Relaxed structures from a DFT study of Ni(cyclo[CCHCHCHCH])(CH2CHCH2) adsorbed on Al/Ni-terminated NiAl(110) precovered with 3.2 I per nm²

They can include metastable forms and reference structures, such as a clean host or a free molecule. Learned potentials proposed many of the starting structures, and made any amorphous part.

A slab (Al32C8H9I3Ni33), relaxed in rev-vdW-DF2 with the first 32 atoms held:
85
Lattice="9.9787 0 0 -3.3262 9.408 0 0 0 25" pbc="T T F"
Ni 0 0 6
Al 2.495 0 6
Ni 4.989 0 6
Al 7.484 0 6
Al -0.832 2.352 6
Ni 1.663 2.352 6
Al 4.158 2.352 6
Ni 6.652 2.352 6
Ni -1.663 4.704 6
Al 0.832 4.704 6
Ni 3.326 4.704 6
Al 5.821 4.704 6
Al -2.495 7.056 6
Ni 0 7.056 6
Al 2.495 7.056 6
Ni 4.989 7.056 6
Al 0.832 1.176 8.037
Ni 3.326 1.176 8.037
Al 5.821 1.176 8.037
Ni 8.316 1.176 8.037
Ni 0 3.528 8.037
Al 2.495 3.528 8.037
Ni 4.989 3.528 8.037
Al 7.484 3.528 8.037
Al -0.832 5.88 8.037
Ni 1.663 5.88 8.037
Al 4.158 5.88 8.037
Ni 6.653 5.88 8.037
Ni -1.663 8.232 8.037
Al 0.832 8.232 8.037
Ni 3.326 8.232 8.037
Al 5.821 8.232 8.037
Al 2.487 0.01 10.045
Al 7.503 0.002 10.033
Al 4.162 2.35 10.029
Ni 3.302 4.694 10.05
Al 2.492 7.068 10.009
Ni -3.306 9.394 10.046
Ni 5.004 0.016 10.065
Ni 6.663 2.334 10.054
Al -0.816 2.358 10.058
Ni 1.663 2.354 10.117
Ni -1.666 4.736 10.131
Al 0.815 4.7 10.061
Al 5.822 4.69 10.05
Ni -0.021 7.04 10.088
Al 7.477 7.044 10.099
Ni 4.989 7.069 10.071
Ni 3.308 1.205 11.989
Ni 8.302 1.186 12.013
Ni -0.026 3.534 12.039
Ni 4.942 3.498 12.013
Al 4.171 5.837 12.02
Ni 1.691 5.943 11.951
Ni 3.347 8.229 11.977
Ni -1.642 8.284 12.035
Al 0.801 8.284 12.02
Al 5.895 1.14 12.073
Al 7.479 3.488 12.064
Al 2.462 3.57 12.104
Ni 6.599 5.778 12.091
Al 5.8 8.269 12.071
Al 0.776 1.177 12.18
Al -0.805 5.879 12.203
C 6.939 7.896 13.914
C 6.436 6.514 14.05
Ni 9.204 0.075 14.137
C -1.605 7.821 14.097
I 4.476 2.046 14.271
C 7.545 5.652 14.297
C -1.227 6.426 14.318
I 2.405 7.277 14.274
H 5.428 6.3 14.411
I 0.987 3.537 14.515
H -1.004 8.654 14.466
H 7.468 4.621 14.644
H -0.325 6.107 14.84
H 7.992 2.494 14.94
H 7.05 0.909 15.074
C 8.011 1.424 15.141
C 9.019 0.9 15.978
H 4.934 8.271 16.054
C 5.819 8.915 16.107
H -0.132 1.54 16.295
H 6.689 8.485 16.605

A slab (Al32C8H9I3Ni33), relaxed in rev-vdW-DF2 with the first 32 atoms held:
85
Lattice="9.9787 0 0 -3.3262 9.408 0 0 0 25" pbc="T T F"
Ni 0 0 6
Al 2.495 0 6
Ni 4.989 0 6
Al 7.484 0 6
Al -0.832 2.352 6
Ni 1.663 2.352 6
Al 4.158 2.352 6
Ni 6.652 2.352 6
Ni -1.663 4.704 6
Al 0.832 4.704 6
Ni 3.326 4.704 6
Al 5.821 4.704 6
Al -2.495 7.056 6
Ni 0 7.056 6
Al 2.495 7.056 6
Ni 4.989 7.056 6
Al 0.832 1.176 8.037
Ni 3.326 1.176 8.037
Al 5.821 1.176 8.037
Ni 8.316 1.176 8.037
Ni 0 3.528 8.037
Al 2.495 3.528 8.037
Ni 4.989 3.528 8.037
Al 7.484 3.528 8.037
Al -0.832 5.88 8.037
Ni 1.663 5.88 8.037
Al 4.158 5.88 8.037
Ni 6.653 5.88 8.037
Ni -1.663 8.232 8.037
Al 0.832 8.232 8.037
Ni 3.326 8.232 8.037
Al 5.821 8.232 8.037
Ni -0.01 0.03 10.046
Ni 1.657 2.38 10.03
Al 4.169 2.361 10.028
Al 9.137 2.366 10.004
Al 5.817 4.696 10.044
Al -0.845 9.379 10.049
Al 4.132 9.396 10.045
Ni 6.66 2.347 10.069
Ni -1.668 4.721 10.104
Al 0.841 4.71 10.059
Ni 3.329 4.701 10.102
Ni -0.011 7.03 10.136
Al 2.498 7.049 10.071
Ni 4.993 7.026 10.089
Al -2.478 7.084 10.055
Ni 1.658 9.393 10.058
Ni 3.345 1.181 11.92
Ni 8.294 1.212 11.937
Ni -0.051 3.512 11.944
Al 0.891 1.218 12.025
Ni 4.978 3.475 12.027
Ni 1.668 5.875 12.022
Ni 6.662 5.936 11.991
Ni 3.356 8.209 12.045
Al 5.785 8.288 12.016
Al 5.79 1.168 12.134
Al 2.524 3.482 12.148
Al 7.398 3.553 12.11
Al 0.819 8.247 12.094
Al 4.202 5.835 12.165
Al -0.798 5.853 12.19
Ni -1.741 8.346 12.171
C 7.262 6.244 13.891
C 7.086 7.709 13.942
Ni 6.056 4.761 14.006
I -0.665 2.127 14.24
H 6.106 8.143 14.217
C -1.341 6.026 14.344
C -1.665 8.312 14.416
I 2.119 5.082 14.488
I 2.923 8.848 14.548
H -0.948 5.056 14.652
C -0.76 7.27 14.708
H -1.54 9.348 14.725
H 5.463 2.111 14.852
C 5.209 3.153 15.037
H 4.144 3.38 15.026
H 0.233 7.41 15.133
C 6.093 3.922 15.828
H 4.884 5.735 15.929
C 5.892 5.307 15.978
H 7.064 3.499 16.107
H 6.648 5.916 16.476

A slab (Al32C8H9I3Ni33), relaxed in rev-vdW-DF2 with the first 32 atoms held:
85
Lattice="9.9787 0 0 -3.3262 9.408 0 0 0 25" pbc="T T F"
Ni 0 0 6
Al 2.495 0 6
Ni 4.989 0 6
Al 7.484 0 6
Al -0.832 2.352 6
Ni 1.663 2.352 6
Al 4.158 2.352 6
Ni 6.652 2.352 6
Ni -1.663 4.704 6
Al 0.832 4.704 6
Ni 3.326 4.704 6
Al 5.821 4.704 6
Al -2.495 7.056 6
Ni 0 7.056 6
Al 2.495 7.056 6
Ni 4.989 7.056 6
Al 0.832 1.176 8.037
Ni 3.326 1.176 8.037
Al 5.821 1.176 8.037
Ni 8.316 1.176 8.037
Ni 0 3.528 8.037
Al 2.495 3.528 8.037
Ni 4.989 3.528 8.037
Al 7.484 3.528 8.037
Al -0.832 5.88 8.037
Ni 1.663 5.88 8.037
Al 4.158 5.88 8.037
Ni 6.653 5.88 8.037
Ni -1.663 8.232 8.037
Al 0.832 8.232 8.037
Ni 3.326 8.232 8.037
Al 5.821 8.232 8.037
Al 7.489 -0.001 10.029
Al 5.819 4.717 10.01
Ni 0.021 7.04 10.04
Al -2.475 7.059 10.031
Al 2.487 7.065 10.038
Al 2.51 0.008 10.059
Ni 4.991 0.004 10.114
Al 4.141 2.346 10.065
Ni 6.628 2.344 10.05
Al 9.149 2.34 10.057
Ni 1.659 2.383 10.133
Ni -1.664 4.713 10.073
Al 0.823 4.689 10.102
Ni 3.304 4.683 10.086
Ni 5.005 7.072 10.063
Ni -3.314 9.395 10.056
Ni 5.019 3.589 11.949
Ni 8.276 1.139 12.019
Al 7.497 3.482 12.025
Ni 1.686 5.939 12.025
Al 4.128 5.928 12.013
Ni 6.68 5.883 11.976
Ni -1.687 8.249 12.007
Ni 3.301 8.256 11.982
Al 0.831 1.14 12.075
Ni 3.306 1.173 12.051
Al 5.795 1.216 12.105
Ni -0.058 3.429 12.111
Al -0.85 5.917 12.067
Al 5.89 8.196 12.071
Al 2.523 3.525 12.203
Al 0.771 8.231 12.165
C 0.295 5.6 13.923
C -0.235 4.224 14.057
C 1.728 5.492 14.088
Ni -0.83 7.147 14.122
C 0.857 3.334 14.281
C 2.084 4.086 14.292
I 5.718 4.94 14.26
I 4.426 9.031 14.27
H -1.246 4.032 14.422
I 4.396 1.237 14.534
H 2.352 6.309 14.455
H 0.765 2.308 14.643
H 2.97 3.755 14.834
H -2.929 8.911 14.874
H 2.15 0.035 15.116
C -1.906 8.632 15.11
C -1.688 7.493 15.911
H 7.447 6.833 16.141
C -0.379 7.018 16.114
H 0.468 7.714 16.129
H -0.214 6.055 16.597

A slab (Al32C8H9I3Ni33), relaxed in rev-vdW-DF2 with the first 32 atoms held:
85
Lattice="9.9787 0 0 -3.3262 9.408 0 0 0 25" pbc="T T F"
Ni 0 0 6
Al 2.495 0 6
Ni 4.989 0 6
Al 7.484 0 6
Al -0.832 2.352 6
Ni 1.663 2.352 6
Al 4.158 2.352 6
Ni 6.652 2.352 6
Ni -1.663 4.704 6
Al 0.832 4.704 6
Ni 3.326 4.704 6
Al 5.821 4.704 6
Al -2.495 7.056 6
Ni 0 7.056 6
Al 2.495 7.056 6
Ni 4.989 7.056 6
Al 0.832 1.176 8.037
Ni 3.326 1.176 8.037
Al 5.821 1.176 8.037
Ni 8.316 1.176 8.037
Ni 0 3.528 8.037
Al 2.495 3.528 8.037
Ni 4.989 3.528 8.037
Al 7.484 3.528 8.037
Al -0.832 5.88 8.037
Ni 1.663 5.88 8.037
Al 4.158 5.88 8.037
Ni 6.653 5.88 8.037
Ni -1.663 8.232 8.037
Al 0.832 8.232 8.037
Ni 3.326 8.232 8.037
Al 5.821 8.232 8.037
Al 2.491 0.005 10.037
Al -0.823 2.361 10.027
Al 5.818 4.704 10.043
Al -2.489 7.051 10.006
Al 2.504 7.051 10.049
Al 4.132 9.397 10.008
Ni 6.654 9.376 10.008
Ni 1.669 2.371 10.124
Al 4.155 2.357 10.073
Ni 6.642 2.361 10.051
Ni -1.646 4.715 10.088
Al 0.847 4.695 10.133
Ni 3.326 4.712 10.133
Ni 0.022 7.067 10.107
Ni 4.998 7.053 10.064
Ni 1.641 9.404 10.061
Ni 8.271 1.145 11.899
Ni 6.688 5.894 11.949
Ni -1.691 8.201 11.943
Al 0.773 1.124 12.043
Ni 3.282 1.157 12.009
Ni 5.005 3.568 12.012
Ni 3.319 8.28 12.02
Al 5.826 1.186 12.083
Ni -0.118 3.356 12.141
Al 2.527 3.517 12.146
Al 7.474 3.506 12.082
Al -0.788 5.848 12.065
Al 4.174 5.923 12.146
Ni 1.654 6.065 12.116
Al 0.853 8.308 12.15
Al 5.746 8.291 12.076
C 1.856 5.376 14.011
C 0.407 5.585 13.957
C -0.259 4.268 14.082
Ni 2.957 6.886 14.121
C 0.763 3.285 14.193
C 2.07 3.944 14.169
I 7.148 7.11 14.235
H -0.018 6.472 14.439
I 3.304 0.339 14.52
I 5.956 3.166 14.48
H -1.255 4.151 14.511
H 0.596 2.286 14.599
H 2.943 3.521 14.675
H 4.661 9.166 14.715
C 3.762 8.63 15.021
H 2.852 9.235 15.058
C 3.872 7.473 15.812
H 4.86 7.034 15.981
C 2.731 6.698 16.116
H 1.756 7.183 16.25
H 2.849 5.733 16.609

A slab (Al32C8H9I3Ni33), relaxed in rev-vdW-DF2 with the first 32 atoms held:
85
Lattice="9.9787 0 0 -3.3262 9.408 0 0 0 25" pbc="T T F"
Ni 0 0 6
Al 2.495 0 6
Ni 4.989 0 6
Al 7.484 0 6
Al -0.832 2.352 6
Ni 1.663 2.352 6
Al 4.158 2.352 6
Ni 6.652 2.352 6
Ni -1.663 4.704 6
Al 0.832 4.704 6
Ni 3.326 4.704 6
Al 5.821 4.704 6
Al -2.495 7.056 6
Ni 0 7.056 6
Al 2.495 7.056 6
Ni 4.989 7.056 6
Al 0.832 1.176 8.037
Ni 3.326 1.176 8.037
Al 5.821 1.176 8.037
Ni 8.316 1.176 8.037
Ni 0 3.528 8.037
Al 2.495 3.528 8.037
Ni 4.989 3.528 8.037
Al 7.484 3.528 8.037
Al -0.832 5.88 8.037
Ni 1.663 5.88 8.037
Al 4.158 5.88 8.037
Ni 6.653 5.88 8.037
Ni -1.663 8.232 8.037
Al 0.832 8.232 8.037
Ni 3.326 8.232 8.037
Al 5.821 8.232 8.037
Ni 6.672 2.334 10.045
Al -0.804 2.356 10.017
Al 0.831 4.697 10.025
Al 5.815 4.68 10.025
Al 2.52 7.055 10.047
Al 4.17 9.378 10.046
Ni 0.03 0.018 10.107
Al 2.507 -0.001 10.053
Al 4.156 2.322 10.087
Ni 1.68 2.372 10.076
Ni 3.321 4.637 10.068
Ni -1.66 4.718 10.051
Ni 5.012 7.026 10.076
Al -2.475 7.061 10.061
Ni 0.012 7.09 10.096
Ni 1.641 9.374 10.101
Ni 1.661 5.828 11.925
Al 5.845 1.157 12.046
Ni 8.334 1.189 11.954
Ni 5.012 3.506 12.018
Al 7.522 3.51 12.008
Ni 0.006 3.586 11.975
Ni 6.669 5.845 11.963
Al 4.115 5.855 12.049
Ni 3.393 8.209 12.027
Ni 3.34 1.065 12.083
Al 0.901 1.229 12.089
Al -0.8 5.898 12.124
Ni -1.67 8.248 12.06
Al 5.867 8.193 12.104
Al 0.942 8.161 12.222
Al 2.511 3.527 12.3
C 2.96 0.087 13.954
Ni 2.688 1.983 14.177
I 9.211 2.126 14.238
C -1.502 8.58 14.165
I 6.162 4.507 14.253
C 0.797 8.721 14.378
H -2.507 8.946 14.395
I 4.364 7.906 14.528
H 1.777 9.16 14.553
H 1.569 4.513 14.784
C -1.011 7.373 14.777
H 3.395 4.396 14.948
C 0.373 7.467 14.912
C 2.433 3.876 14.988
H -1.638 6.55 15.12
H 1.039 6.705 15.316
C 2.265 2.822 15.937
H 4.335 2.143 15.977
C 3.283 1.88 16.138
H 1.269 2.61 16.336
H 3.099 0.99 16.742

A slab (Al32I3Ni32), relaxed in rev-vdW-DF2 with the first 32 atoms held:
67
Lattice="9.9787 0 0 -3.3262 9.408 0 0 0 25" pbc="T T F"
Ni 0 0 6
Al 2.495 0 6
Ni 4.989 0 6
Al 7.484 0 6
Al -0.832 2.352 6
Ni 1.663 2.352 6
Al 4.158 2.352 6
Ni 6.652 2.352 6
Ni -1.663 4.704 6
Al 0.832 4.704 6
Ni 3.326 4.704 6
Al 5.821 4.704 6
Al -2.495 7.056 6
Ni 0 7.056 6
Al 2.495 7.056 6
Ni 4.989 7.056 6
Al 0.832 1.176 8.037
Ni 3.326 1.176 8.037
Al 5.821 1.176 8.037
Ni 8.316 1.176 8.037
Ni 0 3.528 8.037
Al 2.495 3.528 8.037
Ni 4.989 3.528 8.037
Al 7.484 3.528 8.037
Al -0.832 5.88 8.037
Ni 1.663 5.88 8.037
Al 4.158 5.88 8.037
Ni 6.653 5.88 8.037
Ni -1.663 8.232 8.037
Al 0.832 8.232 8.037
Ni 3.326 8.232 8.037
Al 5.821 8.232 8.037
Al -0.798 2.35 10.03
Al 0.858 4.685 10.023
Al -2.485 7.049 10.025
Al 2.508 7.025 10.03
Ni 5.02 7.041 10.047
Ni -3.302 9.385 10.047
Al 4.164 9.404 10.014
Ni 1.708 2.335 10.059
Al 4.189 2.33 10.107
Ni 6.687 2.361 10.085
Ni -1.658 4.714 10.068
Ni 3.357 4.668 10.059
Al 5.832 4.682 10.069
Ni -0.008 7.047 10.068
Al -0.807 9.405 10.068
Ni 1.667 9.373 10.085
Ni 8.331 1.169 11.93
Ni 3.339 8.22 11.93
Ni 0.055 3.518 11.965
Ni 1.691 5.831 11.965
Ni 6.679 5.89 11.956
Ni -1.663 8.203 11.956
Ni 3.311 1.146 12.062
Al 5.863 1.146 12.117
Al 0.812 1.188 12.119
Ni 5.013 3.553 12.062
Al -0.745 5.819 12.131
Al 4.14 5.895 12.119
Al 5.758 8.277 12.116
Al 2.515 3.514 12.166
Al 7.586 3.506 12.175
Al 0.886 8.143 12.173
I 7.379 7.135 14.22
I 3.837 0.221 14.481
I 6.06 3.377 14.482
